Relaxed structures from a DFT study of Si on Al's site at the threading screw (c-type) dislocation in AlN (P63mc)

They can include metastable forms and reference structures, such as a clean host or a free molecule. Learned potentials proposed many of the starting structures, and made any amorphous part.

The defect in the dipole's cell (Al335N336Si, charge -1), relaxed in r2SCAN:
672
Lattice="17.0646 -18.8737 2.4891 20.2065 18.8737 -2.4891 0 0 9.9566" pbc="T T T"
N 26.649 11.671 -1.41
N 17.382 11.671 -1.312
N 15.867 14.311 -1.283
N 20.465 11.688 -1.189
N 23.56 11.684 -1.224
N 18.929 14.398 -1.067
Al 14.227 9.905 -1.017
N 22.023 14.394 -1.027
Al 26.674 9.866 -0.87
Al 15.799 7.232 -0.821
Al 25.122 7.171 -0.753
Al 17.353 9.886 -0.754
Al 15.801 12.537 -0.799
N 20.495 17.1 -0.759
Al 23.566 9.876 -0.685
Al 25.125 12.568 -0.664
Al 17.345 4.508 -0.56
Al 18.901 7.191 -0.646
Al 22.011 7.181 -0.624
Al 20.456 9.883 -0.645
Al 18.905 12.581 -0.6
Al 22.015 12.576 -0.557
Al 20.454 4.493 -0.477
Al 23.577 4.476 -0.54
Al 17.352 15.265 -0.469
Al 20.467 15.271 -0.358
N 34.417 1.827 -0.209
N 4.921 4.509 -0.1
Al 1.821 0.883 0.112
Al 4.911 0.882 0.104
N 31.27 1.898 0.05
N 7.985 4.622 0.1
Al 26.645 -0.965 0.18
Al 14.108 -0.921 0.195
Al 35.987 0.883 0.172
N 9.339 2.082 0.182
N 32.854 4.532 0.226
Al 7.95 0.929 0.259
Al 32.807 0.899 0.298
N 9.599 7.218 0.401
Al 15.761 -3.581 0.489
Al 25.069 -3.598 0.481
Al 6.461 3.6 0.488
N 11.155 9.907 0.539
N 11.067 -4.509 0.604
N 11.16 4.517 0.589
N 29.813 -4.48 0.662
Al 29.814 -1.467 0.715
Al 11.067 1.506 0.677
N 29.716 4.491 0.68
Al 12.662 -3.531 0.825
Al 7.982 6.359 0.808
N 12.709 7.219 0.761
Al 26.608 -6.314 0.87
Al 28.102 -3.687 0.851
Al 31.336 3.541 0.915
Al 9.453 3.782 0.887
N 28.188 7.179 0.877
N 14.257 9.917 0.886
N 12.873 1.973 1.037
N 26.635 9.867 1.03
N 7.985 -4.494 1.065
N 26.625 4.466 1.101
N 14.28 4.565 1.096
N 15.815 7.223 1.08
N 25.087 7.174 1.145
N 17.361 9.91 1.146
N 15.804 12.616 1.099
Al 11.13 -6.294 1.182
N 9.572 -1.739 1.233
N 28.199 1.706 1.222
Al 11.119 6.319 1.167
N 23.546 9.887 1.215
N 25.096 12.588 1.239
Al 9.573 -9.004 1.322
Al 29.738 -6.263 1.266
N 31.65 -1.988 1.259
N 17.342 4.48 1.34
Al 29.78 6.264 1.281
N 18.9 7.187 1.255
N 21.996 7.179 1.277
Al 12.671 9.016 1.319
N 20.453 9.893 1.256
N 18.908 12.607 1.3
N 22.003 12.596 1.343
N 4.913 -4.485 1.361
N 20.44 4.473 1.425
N 23.543 4.465 1.364
N 17.346 15.307 1.424
Al 9.569 -3.622 1.519
N 6.443 -1.78 1.541
N 25.069 1.754 1.523
Al 28.216 3.58 1.546
Al 28.222 8.964 1.468
Al 14.213 11.712 1.486
N 20.455 15.299 1.54
Al 8.02 -6.31 1.558
N 15.763 1.754 1.575
Al 12.703 3.693 1.558
Al 26.666 6.272 1.627
Al 14.234 6.357 1.576
Al 15.782 9.021 1.628
Al 31.362 -3.683 1.695
N 3.374 -1.776 1.69
N 34.489 -1.76 1.704
N 18.872 1.77 1.657
N 21.979 1.765 1.652
Al 25.108 8.967 1.719
Al 26.655 11.639 1.673
Al 17.331 6.304 1.813
Al 18.891 8.994 1.807
Al 22.002 8.982 1.838
Al 17.332 11.704 1.768
Al 15.742 14.415 1.785
Al 6.477 -3.616 1.929
Al 15.769 3.613 1.911
Al 25.113 3.584 1.932
Al 20.444 6.291 1.908
Al 23.556 6.28 1.851
Al 20.446 11.686 1.887
Al 23.558 11.674 1.853
N 26.587 -0.994 2.05
N 17.291 -0.928 1.981
N 20.41 -0.926 1.959
N 23.515 -0.939 1.972
N 1.817 0.922 2.014
N 4.915 0.928 2.011
Al 18.88 14.388 2.009
Al 3.369 -3.607 2.096
N 14.085 -0.974 2.115
N 7.957 0.942 2.125
N 35.976 0.927 2.07
Al 18.88 3.602 2.066
Al 21.995 3.593 2.07
Al 22.005 14.374 2.05
N 18.859 -3.613 2.245
N 21.971 -3.619 2.25
Al 7.889 -0.886 2.236
Al 10.669 -0.708 2.213
Al 29.357 0.716 2.192
Al 26.541 0.845 2.186
N 32.784 0.949 2.23
Al 14.132 0.951 2.184
N 18.878 -14.374 2.345
Al 32.838 -0.963 2.329
Al 17.31 0.912 2.327
Al 20.425 0.907 2.348
Al 23.527 0.9 2.32
Al 20.446 17.067 2.313
N 15.761 -14.368 2.443
N 20.42 -6.298 2.427
N 15.743 -3.618 2.384
N 25.077 -3.641 2.379
Al 1.824 -0.912 2.406
Al 4.908 -0.913 2.354
Al 36 -0.911 2.428
N 10.982 1.008 2.443
N 6.48 3.624 2.394
N 17.319 -11.687 2.522
N 20.428 -11.679 2.488
N 18.871 -8.991 2.518
N 21.976 -8.98 2.547
N 17.312 -6.3 2.487
N 23.533 -6.309 2.517
N 29.601 -1.01 2.465
N 23.524 -11.643 2.605
N 15.766 -9.002 2.634
Al 18.859 -1.782 2.649
Al 21.965 -1.788 2.65
N 14.208 -11.672 2.701
N 25.096 -8.992 2.726
N 14.203 -6.341 2.691
N 12.632 -3.682 2.73
N 28.171 -3.697 2.722
Al 15.732 -1.767 2.721
Al 25.054 -1.801 2.734
Al 3.364 1.782 2.692
N 9.557 3.705 2.746
N 8.028 6.334 2.709
N 26.641 -6.325 2.766
Al 6.444 1.788 2.785
Al 34.403 1.759 2.817
N 31.295 3.666 2.821
Al 17.327 -15.294 2.895
Al 20.429 -15.294 2.868
N 12.641 -8.997 2.89
Al 20.418 -4.48 2.896
Al 18.879 -12.598 3.041
N 11.078 -11.684 3.001
Al 17.32 -4.48 2.959
Al 23.518 -4.487 2.972
Al 28.113 -1.859 3.042
Al 4.912 4.487 2.976
Al 14.221 -15.294 3.063
Al 15.777 -12.597 3.146
Al 21.973 -12.584 3.084
Al 17.332 -9.901 3.148
Al 20.425 -9.887 3.107
Al 18.875 -7.186 3.065
Al 21.969 -7.178 3.087
N 11.082 -6.309 3.084
Al 9.497 1.86 3.052
N 11.16 6.292 3.068
Al 23.514 -9.865 3.219
N 9.533 -8.998 3.221
Al 15.786 -7.208 3.193
N 29.776 -6.258 3.17
Al 14.237 -4.542 3.174
Al 26.602 -4.509 3.232
Al 7.98 4.532 3.232
N 29.736 6.283 3.183
N 12.71 8.991 3.219
Al 14.23 -9.894 3.331
Al 25.067 -7.19 3.262
Al 12.72 -1.961 3.318
Al 32.894 4.52 3.272
Al 12.678 -12.584 3.389
N 9.425 -3.728 3.388
Al 31.387 1.928 3.39
N 28.074 3.688 3.425
N 28.192 8.975 3.369
N 14.257 11.702 3.383
Al 26.634 -9.861 3.47
Al 12.677 -7.21 3.48
N 7.958 -6.336 3.459
N 12.669 3.535 3.456
N 14.248 6.286 3.471
N 26.611 6.309 3.53
Al 9.568 7.21 3.472
N 15.804 8.994 3.526
Al 11.121 -9.907 3.628
Al 28.183 -7.166 3.575
N 31.285 -3.511 3.591
N 25.083 8.982 3.62
Al 11.125 9.915 3.62
N 26.638 11.659 3.574
Al 11.1 -4.522 3.671
Al 11.076 4.512 3.687
Al 29.747 4.479 3.743
N 17.344 6.278 3.712
N 18.9 8.987 3.706
N 21.996 8.982 3.739
N 17.355 11.706 3.664
N 15.802 14.442 3.671
Al 9.567 -7.22 3.842
Al 29.687 -4.467 3.762
N 6.433 -3.58 3.839
N 10.961 -1.368 3.806
N 29.616 1.328 3.827
N 15.781 3.57 3.802
N 25.066 3.564 3.842
N 20.44 6.276 3.808
N 23.533 6.271 3.753
Al 12.663 7.211 3.85
N 20.455 11.695 3.789
N 23.552 11.692 3.754
Al 28.218 7.181 3.947
N 18.906 14.41 3.913
N 3.346 -3.577 3.996
N 26.524 0.837 4.041
N 18.878 3.577 3.964
N 21.974 3.57 3.97
Al 14.223 9.912 3.964
N 22.016 14.401 3.952
N 7.907 -0.868 4.082
N 14.12 0.87 4.099
Al 14.197 4.5 4.15
Al 26.665 9.862 4.112
Al 7.97 -4.603 4.182
Al 9.288 -2.06 4.212
N 32.749 -0.884 4.247
N 17.299 0.879 4.22
N 20.411 0.879 4.247
N 23.497 0.868 4.218
Al 27.937 1.998 4.223
Al 26.617 4.558 4.217
Al 15.774 7.207 4.156
Al 25.096 7.199 4.228
Al 17.334 9.902 4.218
Al 15.775 12.616 4.151
N 20.476 17.105 4.21
N 1.802 -0.882 4.304
N 4.888 -0.879 4.254
N 35.955 -0.878 4.319
Al 12.456 1.773 4.255
Al 18.883 7.195 4.329
Al 20.446 9.889 4.333
Al 23.555 9.886 4.294
Al 25.122 12.572 4.314
Al 4.905 -4.51 4.44
Al 31.039 -1.715 4.391
Al 17.311 4.501 4.415
Al 23.54 4.49 4.441
Al 21.996 7.188 4.355
Al 18.894 12.59 4.376
Al 22.009 12.581 4.421
N 18.875 -1.813 4.547
N 21.973 -1.819 4.547
Al 20.431 4.497 4.501
Al 17.339 15.294 4.508
N 15.794 -1.825 4.616
N 25.082 -1.833 4.622
N 3.388 1.808 4.592
Al 15.702 1.809 4.594
Al 20.461 15.276 4.616
Al 6.438 -1.812 4.68
Al 34.345 -1.798 4.715
N 6.525 1.81 4.686
Al 18.855 1.809 4.727
Al 21.969 1.803 4.736
Al 25.06 1.79 4.651
N 34.445 1.814 4.717
N 17.323 -15.262 4.795
N 20.435 -15.263 4.769
N 20.425 -4.504 4.796
Al 3.353 -1.812 4.775
N 18.88 -12.58 4.942
N 17.32 -4.51 4.858
N 23.542 -4.511 4.873
N 28.229 -1.895 4.873
N 9.704 1.862 4.91
N 4.943 4.499 4.878
N 14.203 -15.262 4.961
N 15.764 -12.579 5.046
N 21.99 -12.569 4.985
N 17.327 -9.9 5.047
N 20.433 -9.885 5.008
N 18.876 -7.198 4.965
N 21.985 -7.191 4.987
Al 20.427 -0.886 5.036
N 23.542 -9.872 5.118
N 15.783 -7.232 5.092
N 14.26 -4.62 5.07
N 26.666 -4.527 5.126
Al 17.337 -0.881 5.052
Al 23.529 -0.895 5.051
Al 26.682 -0.945 5.13
Al 1.826 0.883 5.092
Al 4.942 0.88 5.094
Al 35.995 0.883 5.142
N 8.061 4.522 5.122
Al 17.325 -17.092 5.207
N 14.209 -9.884 5.23
N 25.103 -7.201 5.16
N 12.91 -2.079 5.151
Al 14.3 -0.925 5.223
Al 8.135 0.925 5.189
N 31.529 2.031 5.228
N 32.902 4.591 5.169
N 12.654 -12.547 5.283
Al 18.879 -3.58 5.325
Al 21.979 -3.583 5.329
Al 32.941 0.909 5.343
Al 18.879 -14.396 5.423
N 26.671 -9.875 5.369
N 12.647 -7.214 5.382
Al 15.785 -3.597 5.45
N 9.612 7.207 5.37
Al 15.774 -14.401 5.521
N 11.09 -9.899 5.528
N 28.238 -7.181 5.476
Al 20.427 -6.279 5.506
Al 25.085 -3.585 5.466
Al 6.483 3.583 5.482
N 11.159 9.904 5.52
Al 17.333 -11.701 5.6
Al 20.427 -11.688 5.567
Al 18.88 -8.989 5.596
Al 21.974 -8.975 5.628
Al 17.335 -6.289 5.561
Al 23.53 -6.28 5.598
N 11.088 -4.513 5.569
N 11.18 4.513 5.581
N 29.724 4.487 5.644
Al 23.515 -11.665 5.693
Al 15.793 -9.009 5.715
N 9.538 -7.211 5.743
N 29.807 -4.467 5.663
Al 11.184 -1.498 5.655
Al 29.816 1.372 5.711
N 12.706 7.207 5.747
Al 14.235 -11.684 5.776
Al 25.079 -8.978 5.806
Al 14.264 -6.355 5.784
Al 26.632 -6.281 5.843
Al 28.181 -3.531 5.819
Al 9.584 3.537 5.807
Al 8.022 6.304 5.779
N 28.187 7.193 5.849
Al 12.796 -3.777 5.859
Al 31.426 3.722 5.946
N 14.259 9.905 5.863
Al 12.676 -9.006 5.968
N 9.379 -1.967 6.024
N 28.001 1.906 6.039
N 14.266 4.497 6.032
N 26.647 9.889 6.012
Al 11.122 -11.698 6.085
Al 11.129 -6.313 6.148
N 7.971 -4.559 6.086
N 26.612 4.527 6.123
N 15.808 7.202 6.052
N 25.083 7.196 6.129
N 17.367 9.888 6.117
N 15.841 12.571 6.051
N 12.681 1.746 6.198
Al 11.116 6.299 6.157
Al 29.777 6.276 6.249
N 18.901 7.183 6.231
N 20.457 9.889 6.234
N 23.549 9.895 6.194
N 25.111 12.599 6.214
Al 9.573 -9.007 6.298
Al 29.736 -6.238 6.263
N 4.908 -4.477 6.34
N 17.341 4.483 6.318
N 23.537 4.469 6.342
N 21.996 7.181 6.256
Al 12.674 9.007 6.297
N 18.924 12.594 6.278
N 22.015 12.595 6.321
N 31.212 -1.564 6.427
N 20.441 4.474 6.403
Al 28.229 8.977 6.447
N 17.405 15.3 6.418
Al 9.547 -3.687 6.544
N 25.082 1.748 6.547
N 15.809 1.782 6.498
Al 12.68 3.628 6.487
Al 14.228 6.313 6.53
Al 14.23 11.7 6.451
N 20.491 15.295 6.516
Al 8.013 -6.351 6.561
Al 31.289 -3.501 6.621
N 6.489 -1.751 6.575
N 34.427 -1.748 6.614
N 18.884 1.774 6.629
N 21.983 1.767 6.636
Al 28.192 3.629 6.579
Al 26.662 6.313 6.628
Al 15.783 9.004 6.6
N 3.38 -1.771 6.675
Al 25.114 8.987 6.701
Al 17.355 11.67 6.742
Al 26.681 11.673 6.651
Al 17.333 6.303 6.79
Al 23.558 6.284 6.83
Al 18.897 8.985 6.783
Al 22.008 8.983 6.816
Al 23.572 11.68 6.831
Al 15.838 14.31 6.769
Al 6.481 -3.61 6.908
N 20.418 -0.925 6.938
N 23.499 -0.94 6.947
Al 15.775 3.617 6.889
Al 25.11 3.589 6.913
Al 20.446 6.29 6.886
Al 20.462 11.678 6.866
N 26.556 -0.97 7.008
N 17.33 -0.928 6.958
N 1.833 0.923 6.991
N 4.954 0.93 6.988
N 35.997 0.935 7.045
Al 18.885 3.604 7.04
Al 18.928 14.367 6.989
Al 22.034 14.37 7.028
N 17.337 -17.064 7.106
Al 3.37 -3.603 7.077
N 14.294 -0.936 7.087
Al 26.696 0.904 7.146
N 8.161 0.977 7.109
Al 21.998 3.594 7.052
N 18.87 -3.614 7.226
N 21.974 -3.621 7.229
Al 8.122 -0.947 7.179
Al 11.57 0.727 7.178
Al 14.357 0.892 7.196
N 32.939 0.975 7.211
N 18.887 -14.378 7.324
Al 4.942 -0.911 7.335
Al 17.346 0.914 7.301
Al 20.437 0.908 7.326
Al 23.545 0.897 7.299
Al 20.535 17.061 7.296
N 15.771 -14.371 7.42
N 20.426 -6.304 7.406
N 15.765 -3.621 7.356
N 25.081 -3.636 7.364
N 11.274 -0.99 7.411
Al 1.827 -0.911 7.379
Al 35.989 -0.905 7.392
Al 32.947 -0.846 7.351
N 6.5 3.62 7.378
N 17.326 -11.688 7.5
N 20.438 -11.686 7.468
N 18.876 -8.995 7.497
N 21.985 -8.991 7.527
N 17.32 -6.305 7.463
N 23.537 -6.312 7.497
N 29.906 0.986 7.504
N 23.548 -11.675 7.589
N 15.772 -8.996 7.615
Al 18.877 -1.783 7.632
Al 21.965 -1.789 7.63
Si 29.976 -0.757 7.558
N 14.222 -11.654 7.675
N 25.101 -9 7.703
N 14.219 -6.329 7.685
N 26.647 -6.336 7.736
N 12.691 -3.697 7.718
N 28.185 -3.693 7.712
Al 15.803 -1.784 7.743
Al 25.039 -1.785 7.691
Al 3.386 1.781 7.666
Al 6.512 1.77 7.72
N 9.612 3.687 7.713
N 8.04 6.344 7.671
Al 20.441 -15.297 7.846
N 31.337 3.68 7.805
Al 17.335 -15.297 7.874
N 12.645 -8.989 7.868
Al 17.331 -4.487 7.934
Al 20.424 -4.485 7.875
Al 23.521 -4.489 7.949
Al 34.462 1.791 7.85
Al 14.232 -15.292 8.03
Al 18.885 -12.6 8.02
N 11.087 -11.676 7.987
Al 18.88 -7.19 8.044
N 11.088 -6.284 8.05
Al 12.752 -1.851 8.018
Al 28.026 -1.867 7.99
Al 4.923 4.48 7.957
Al 15.783 -12.595 8.122
Al 21.984 -12.594 8.066
Al 17.336 -9.901 8.127
Al 20.43 -9.893 8.086
Al 21.974 -7.185 8.065
N 11.163 6.311 8.059
N 29.741 6.267 8.15
Al 23.525 -9.884 8.195
N 9.538 -8.98 8.2
Al 15.796 -7.205 8.18
Al 25.072 -7.197 8.235
N 29.787 -6.258 8.164
Al 14.266 -4.526 8.202
Al 26.611 -4.524 8.186
Al 31.395 1.822 8.15
Al 8.008 4.545 8.16
N 12.711 8.998 8.196
Al 14.237 -9.882 8.311
Al 9.523 1.966 8.303
Al 32.913 4.508 8.29
N 28.197 8.966 8.347
Al 12.705 -12.55 8.375
Al 26.638 -9.872 8.445
N 9.581 -3.526 8.442
N 12.822 3.732 8.358
N 14.288 6.339 8.431
N 14.267 11.687 8.353
Al 12.68 -7.2 8.454
N 8 -6.279 8.456
N 31.457 -3.616 8.495
N 28.226 3.503 8.478
N 26.65 6.257 8.523
Al 9.568 7.213 8.454
N 15.818 9.005 8.502
Al 11.124 -9.896 8.608
Al 28.19 -7.164 8.555
Al 11.147 4.525 8.646
N 25.098 8.969 8.599
Al 11.123 9.909 8.596
Al 11.173 -4.504 8.667
Al 29.77 -4.445 8.72
Al 29.819 4.47 8.74
N 17.359 6.284 8.694
N 23.55 6.26 8.73
N 18.914 8.976 8.686
N 22.006 8.975 8.717
Al 9.585 -7.201 8.833
N 6.469 -3.567 8.799
N 11.284 1.377 8.78
N 25.104 3.546 8.806
N 15.815 3.582 8.799
N 20.454 6.271 8.787
Al 12.679 7.222 8.816
N 18.903 3.575 8.941
Al 28.235 7.168 8.935
N 3.375 -3.578 8.975
N 14.338 0.873 9.044
N 22.001 3.566 8.951
Al 8.055 -4.495 9.139
N 8.135 -0.865 9.093
N 30.476 -0.869 9.147
N 26.754 0.835 9.058
Al 14.278 4.605 9.148
N 4.96 -0.876 9.227
N 33.201 -0.821 9.194
N 17.36 0.879 9.2
N 20.448 0.877 9.226
N 23.566 0.864 9.194
Al 28.437 1.704 9.209
Al 12.958 2.064 9.181
Al 26.698 4.458 9.173
Al 9.801 -1.768 9.251
N 1.865 -0.879 9.276
N 36.098 -0.868 9.287
Al 4.943 -4.501 9.415
Al 31.821 -1.974 9.424
N 18.854 -1.81 9.533
N 21.971 -1.817 9.529
Al 6.555 -1.806 9.593
N 15.718 -1.809 9.645
N 25.078 -1.837 9.592
N 3.369 1.813 9.565
N 6.452 1.827 9.616
Al 15.812 1.814 9.635
Al 25.179 1.773 9.575
N 20.446 -15.263 9.745
Al 3.412 -1.811 9.745
Al 18.9 1.809 9.713
Al 22.017 1.796 9.707
N 17.333 -15.261 9.774
N 17.297 -4.501 9.837
N 20.415 -4.502 9.775
N 23.528 -4.514 9.849
Al 34.585 -1.811 9.769
N 14.223 -15.248 9.933
N 18.882 -12.577 9.92
N 18.866 -7.193 9.945
N 28.125 -2.011 9.941
N 12.536 -1.858 9.875
N 15.769 -12.57 10.022
N 21.993 -12.575 9.965
N 17.321 -9.889 10.027
N 20.43 -9.885 9.986
N 21.977 -7.192 9.964
Al 17.304 -0.879 10.043
Al 20.421 -0.886 10.016
Al 23.532 -0.893 10.029
N 23.537 -9.877 10.093
N 15.759 -7.201 10.077
N 25.088 -7.217 10.135
N 26.618 -4.584 10.084
N 14.181 -4.518 10.093
Al 17.342 -17.092 10.188
N 14.207 -9.878 10.21
N 12.665 -12.554 10.272
N 26.668 -9.876 10.347
Al 18.866 -3.579 10.303
Al 21.97 -3.583 10.307
Al 18.887 -14.395 10.401
N 12.633 -7.203 10.352
Al 15.786 -14.389 10.498
Al 20.429 -11.689 10.545
N 11.09 -9.897 10.506
N 28.227 -7.188 10.458
Al 17.324 -6.28 10.544
Al 20.421 -6.278 10.484
Al 17.334 -11.693 10.578
Al 18.877 -8.985 10.575
Al 21.971 -8.976 10.604
Al 23.522 -6.284 10.574
Al 23.519 -11.667 10.662
Al 15.783 -8.991 10.694
N 9.542 -7.204 10.73
Al 14.24 -11.68 10.76
Al 25.072 -8.987 10.783
Al 14.223 -6.299 10.756
Al 12.674 -8.996 10.946
Al 11.125 -11.699 11.058
N 17.331 -17.058 12.088
